Relaxed surfaces of PdW2 (C2/m)

Miller indices refer to the conventional cell with roughly a = 4.5 Å, b = 3.1 Å, c = 13.4 Å, beta = 92.5°. A slab's termination, or an adsorbate's site, needn't be the most stable one. Unless it was free, the lattice is the bulk crystal's, which may come from another functional.

A (001) slab with H added as an adsorbate (HPd8W16), relaxed in r2SCAN with the first 16 atoms held:
25
Lattice="5.4739 0 0 1.8156 5.164 0 0 0 25.6875" pbc="T T F"
Pd 0.736 0.522 6.15
Pd 3.473 0.522 6.15
Pd 1.644 3.104 6.15
Pd 4.381 3.104 6.15
W 2.148 1.521 8.256
W 4.885 1.521 8.256
W 3.055 4.103 8.256
W 5.792 4.103 8.256
W 0.343 0.243 10.474
W 3.08 0.243 10.474
W 1.251 2.825 10.474
W 3.988 2.825 10.474
W 2.175 1.541 12.713
W 4.912 1.541 12.713
W 3.083 4.123 12.713
W 5.82 4.123 12.713
W 3.134 0.231 14.927
W 0.404 0.283 14.934
W 1.258 2.873 14.926
W 3.959 2.805 14.961
Pd 1.897 1.338 17.027
Pd 4.643 1.166 17.081
Pd 5.363 3.809 17.05
Pd 2.629 3.986 17.087
H 0.632 0.435 18.031

A (001) slab with H added as an adsorbate (HPd8W16), relaxed in r2SCAN with the first 16 atoms held:
25
Lattice="5.4739 0 0 1.8156 5.164 0 0 0 25.6875" pbc="T T F"
Pd 0.736 0.522 6.15
Pd 3.473 0.522 6.15
Pd 1.644 3.104 6.15
Pd 4.381 3.104 6.15
W 2.148 1.521 8.256
W 4.885 1.521 8.256
W 3.055 4.103 8.256
W 5.792 4.103 8.256
W 0.343 0.243 10.474
W 3.08 0.243 10.474
W 1.251 2.825 10.474
W 3.988 2.825 10.474
W 2.175 1.541 12.713
W 4.912 1.541 12.713
W 3.083 4.123 12.713
W 5.82 4.123 12.713
W 0.336 0.238 14.932
W 4.034 2.858 14.908
W 3.081 0.289 14.954
W 1.294 2.811 14.954
Pd 5.517 3.909 16.998
Pd 1.735 1.229 17.095
Pd 4.465 1.372 17.073
Pd 2.775 3.758 17.073
H 3.056 2.168 18.025
